Relaxed surfaces of CaAl2 (Fd-3m)

Miller indices refer to the conventional cell with roughly a = 8.0 Å. A slab's termination, or an adsorbate's site, needn't be the most stable one. Unless it was free, the lattice is the bulk crystal's, which may come from another functional.

A (311) slab (24 Al and 12 Ca atoms), relaxed in RPBE:
36
Lattice="9.9094 0 0 3.3031 10.9552 0 0 0 22.3385" pbc="T T F"
Al 5.643 5.764 7.841
Ca 9.12 1.729 8.34
Ca 10.801 7.194 8.31
Al 3.283 4.871 8.721
Al 4.203 7.827 8.707
Al 2.397 2.211 8.848
Al 8.141 5.011 8.759
Al 9.974 10.447 8.817
Al 4.938 10.52 8.829
Ca 5.643 2.737 8.854
Ca 7.353 8.269 8.915
Al 10.687 4.225 9.822
Al 12.415 9.728 9.886
Ca 4.185 0.223 10.857
Ca 5.781 5.737 11.058
Al 7.432 0.747 11.169
Al 3.292 3.422 11.169
Al 8.201 3.509 11.153
Al 9.084 6.225 11.169
Al 9.966 8.94 11.186
Al 4.966 9.027 11.17
Ca 2.477 6.712 11.28
Ca 0.77 1.271 11.481
Al 5.753 2.721 12.453
Al 7.48 8.224 12.517
Ca 10.814 4.181 13.423
Al 3.32 1.929 13.51
Al 8.193 2.002 13.522
Ca 12.524 9.712 13.484
Al 5.861 10.238 13.491
Al 4.055 4.622 13.631
Al 10.026 7.438 13.58
Al 4.975 7.578 13.618
Ca 7.366 5.255 14.029
Ca 9.048 10.72 13.999
Al 2.614 6.685 14.498

A (311) slab with N added as an adsorbate (24 Al, 12 Ca and 1 N atoms), relaxed in RPBE with the first 21 atoms held:
37
Lattice="9.9094 0 0 3.3031 10.9552 0 0 0 22.3385" pbc="T T F"
Al 5.643 5.764 6.591
Ca 9.12 1.729 7.09
Ca 10.801 7.194 7.06
Al 3.283 4.871 7.471
Al 8.141 5.011 7.509
Al 4.203 7.827 7.457
Al 2.397 2.211 7.598
Ca 5.643 2.737 7.604
Al 9.974 10.447 7.567
Al 4.938 10.52 7.579
Ca 7.353 8.269 7.665
Al 10.687 4.225 8.572
Al 12.415 9.728 8.636
Ca 4.185 0.223 9.607
Ca 5.781 5.737 9.808
Al 7.432 0.747 9.919
Al 3.292 3.422 9.919
Al 8.201 3.509 9.903
Al 9.084 6.225 9.919
Al 9.966 8.94 9.936
Al 4.966 9.027 9.92
Ca 2.448 6.719 10.055
Ca 0.78 1.262 10.243
Al 5.764 2.596 11.094
Al 7.564 8.32 11.175
Ca 10.822 4.165 12.141
N 5.424 5.831 12.236
Ca 12.509 9.721 12.223
Al 3.382 1.982 12.288
Al 8.193 1.998 12.259
Al 9.977 7.466 12.286
Al 5.871 10.165 12.277
Al 3.955 4.682 12.401
Al 4.829 7.598 12.401
Ca 9.061 10.738 12.749
Ca 7.459 5.22 12.785
Al 2.375 6.74 13.318

A (311) slab with N added as an adsorbate (24 Al, 12 Ca and 1 N atoms), relaxed in RPBE with the first 21 atoms held:
37
Lattice="9.9094 0 0 3.3031 10.9552 0 0 0 22.3385" pbc="T T F"
Al 5.643 5.764 6.591
Ca 9.12 1.729 7.09
Ca 10.801 7.194 7.06
Al 3.283 4.871 7.471
Al 8.141 5.011 7.509
Al 4.203 7.827 7.457
Al 2.397 2.211 7.598
Ca 5.643 2.737 7.604
Al 9.974 10.447 7.567
Al 4.938 10.52 7.579
Ca 7.353 8.269 7.665
Al 10.687 4.225 8.572
Al 12.415 9.728 8.636
Ca 4.185 0.223 9.607
Ca 5.781 5.737 9.808
Al 7.432 0.747 9.919
Al 3.292 3.422 9.919
Al 8.201 3.509 9.903
Al 9.084 6.225 9.919
Al 9.966 8.94 9.936
Al 4.966 9.027 9.92
Ca 2.48 6.704 10.02
Ca 0.744 1.271 10.192
Al 5.716 2.687 11.21
Al 7.507 8.156 11.426
N 6.343 6.756 11.919
Ca 10.734 4.169 12.092
Al 3.252 1.854 12.234
Ca 12.492 9.707 12.205
Al 8.179 1.956 12.256
Al 10.08 7.452 12.314
Al 5.843 10.241 12.264
Al 3.905 4.424 12.448
Al 4.827 7.677 12.41
Ca 9.04 10.712 12.778
Ca 7.306 5.083 12.911
Al 2.574 6.616 13.249

A (331) slab (32 Al and 16 Ca atoms), relaxed in RPBE:
48
Lattice="11.4423 0 0 2.8606 12.469 0 0 0 22.4448" pbc="T T F"
Al 4.281 3.262 7.581
Ca 4.277 8.344 7.85
Ca 10.017 8.341 7.891
Al 5.805 5.33 8.449
Al 2.774 5.354 8.451
Al 8.611 5.394 8.491
Al 11.41 5.417 8.518
Al 4.267 11.424 8.615
Al 10.024 11.461 8.635
Ca 1.425 2.407 8.824
Ca 7.157 2.421 8.81
Ca 4.288 0.243 9.424
Ca 10.009 0.158 9.505
Al 7.163 7.554 9.464
Al 12.863 7.573 9.472
Al 9.996 3.56 10.12
Al 4.301 3.632 10.287
Al 2.85 9.821 10.416
Al 5.728 9.834 10.368
Al 8.582 9.874 10.403
Al 11.446 9.859 10.436
Ca 4.275 6.931 10.973
Ca 10.026 6.979 11.032
Al 4.303 12.115 11.219
Al 10 12.167 11.226
Ca 1.417 4.834 11.413
Ca 7.168 4.882 11.472
Al 2.86 1.939 12.041
Al 8.592 1.992 12.028
Al 11.439 1.953 12.009
Al 5.715 1.979 12.077
Al 7.141 8.181 12.158
Al 12.888 8.253 12.324
Ca 12.875 11.655 12.94
Al 10.021 4.24 12.973
Al 4.28 4.259 12.98
Ca 7.154 11.57 13.021
Ca 4.285 9.392 13.635
Ca 10.018 9.406 13.621
Al 1.418 0.352 13.81
Al 7.175 0.389 13.83
Al 11.474 6.396 13.926
Al 2.831 6.419 13.954
Al 5.638 6.483 13.996
Al 8.668 6.459 13.994
Ca 1.426 3.471 14.554
Ca 7.165 3.468 14.595
Al 7.161 8.551 14.864

A (331) slab with N added as an adsorbate (32 Al, 16 Ca and 1 N atoms), relaxed in RPBE with the first 27 atoms held:
49
Lattice="11.4423 0 0 2.8606 12.469 0 0 0 22.4448" pbc="T T F"
Al 4.281 3.262 6.331
Ca 4.277 8.344 6.6
Ca 10.017 8.341 6.641
Al 5.805 5.33 7.199
Al 2.774 5.354 7.201
Al 8.611 5.394 7.241
Al 11.41 5.417 7.268
Al 4.267 11.424 7.365
Al 10.024 11.461 7.385
Ca 1.425 2.407 7.574
Ca 7.157 2.421 7.56
Ca 4.288 0.243 8.174
Al 7.163 7.554 8.214
Al 12.863 7.573 8.222
Ca 10.009 0.158 8.255
Al 9.996 3.56 8.87
Al 4.301 3.632 9.037
Al 5.728 9.834 9.118
Al 2.85 9.821 9.166
Al 8.582 9.874 9.153
Al 11.446 9.859 9.186
Ca 4.275 6.931 9.723
Ca 10.026 6.979 9.782
Al 4.303 12.115 9.969
Al 10 12.167 9.976
Ca 1.417 4.834 10.163
Ca 7.168 4.882 10.222
Al 8.584 1.906 10.639
Al 2.851 1.962 10.799
Al 5.703 1.983 10.812
Al 11.431 1.958 10.776
Al 7.112 8.222 10.905
Al 12.867 8.292 11.043
Al 10.122 4.215 11.682
Al 4.254 4.296 11.72
Ca 12.867 11.672 11.685
Ca 7.149 11.607 11.783
N 8.472 4.853 12.312
Ca 10.006 9.447 12.354
Ca 4.252 9.475 12.355
Al 1.411 0.358 12.565
Al 7.188 0.425 12.565
Al 2.789 6.488 12.688
Al 11.53 6.452 12.652
Al 5.468 6.577 12.784
Al 8.712 6.606 12.865
Ca 1.497 3.484 13.306
Ca 7.037 3.519 13.355
Al 7.107 8.566 13.614

A (331) slab with N added as an adsorbate (32 Al, 16 Ca and 1 N atoms), relaxed in RPBE with the first 27 atoms held:
49
Lattice="11.4423 0 0 2.8606 12.469 0 0 0 22.4448" pbc="T T F"
Al 4.281 3.262 6.331
Ca 4.277 8.344 6.6
Ca 10.017 8.341 6.641
Al 5.805 5.33 7.199
Al 2.774 5.354 7.201
Al 8.611 5.394 7.241
Al 11.41 5.417 7.268
Al 4.267 11.424 7.365
Al 10.024 11.461 7.385
Ca 1.425 2.407 7.574
Ca 7.157 2.421 7.56
Ca 4.288 0.243 8.174
Al 7.163 7.554 8.214
Al 12.863 7.573 8.222
Ca 10.009 0.158 8.255
Al 9.996 3.56 8.87
Al 4.301 3.632 9.037
Al 5.728 9.834 9.118
Al 2.85 9.821 9.166
Al 8.582 9.874 9.153
Al 11.446 9.859 9.186
Ca 4.275 6.931 9.723
Ca 10.026 6.979 9.782
Al 4.303 12.115 9.969
Al 10 12.167 9.976
Ca 1.417 4.834 10.163
Ca 7.168 4.882 10.222
Al 2.84 1.963 10.787
Al 5.73 1.98 10.798
Al 8.583 1.98 10.767
Al 11.437 1.966 10.768
Al 7.131 8.217 11.064
Al 12.878 8.27 11.072
Al 4.23 4.178 11.739
Al 10.055 4.175 11.708
Ca 12.865 11.604 11.713
Ca 7.15 11.623 11.758
Ca 4.546 9.402 12.405
Ca 9.727 9.404 12.408
Al 1.383 0.361 12.553
Al 7.199 0.399 12.574
N 7.159 9.45 12.586
Al 5.519 6.336 12.741
Al 2.785 6.441 12.731
Al 11.502 6.404 12.681
Al 8.756 6.296 12.755
Ca 1.415 3.448 13.337
Ca 7.151 3.428 13.348
Al 7.143 8.145 13.934

A (331) slab with N added as an adsorbate (32 Al, 16 Ca and 1 N atoms), relaxed in RPBE with the first 27 atoms held:
49
Lattice="11.4423 0 0 2.8606 12.469 0 0 0 22.4448" pbc="T T F"
Al 4.281 3.262 6.331
Ca 4.277 8.344 6.6
Ca 10.017 8.341 6.641
Al 5.805 5.33 7.199
Al 2.774 5.354 7.201
Al 8.611 5.394 7.241
Al 11.41 5.417 7.268
Al 4.267 11.424 7.365
Al 10.024 11.461 7.385
Ca 1.425 2.407 7.574
Ca 7.157 2.421 7.56
Ca 4.288 0.243 8.174
Al 7.163 7.554 8.214
Al 12.863 7.573 8.222
Ca 10.009 0.158 8.255
Al 9.996 3.56 8.87
Al 4.301 3.632 9.037
Al 5.728 9.834 9.118
Al 2.85 9.821 9.166
Al 8.582 9.874 9.153
Al 11.446 9.859 9.186
Ca 4.275 6.931 9.723
Ca 10.026 6.979 9.782
Al 4.303 12.115 9.969
Al 10 12.167 9.976
Ca 1.417 4.834 10.163
Ca 7.168 4.882 10.222
Al 2.855 1.947 10.785
Al 5.736 2.007 10.847
Al 8.575 2.004 10.81
Al 11.449 1.952 10.754
Al 7.137 8.215 10.969
Al 12.892 8.216 11.082
Al 4.248 4.225 11.708
Al 10.058 4.205 11.7
Ca 7.162 11.604 11.73
Ca 12.865 11.646 11.692
Ca 4.306 9.374 12.386
Ca 9.995 9.39 12.363
Al 1.426 0.329 12.562
Al 7.166 0.42 12.599
Al 2.806 6.396 12.735
Al 5.538 6.407 12.681
Al 8.783 6.388 12.687
Al 11.509 6.368 12.702
Ca 1.425 3.44 13.324
Ca 7.169 3.77 13.477
N 7.16 6.135 13.694
Al 7.166 8.117 13.93
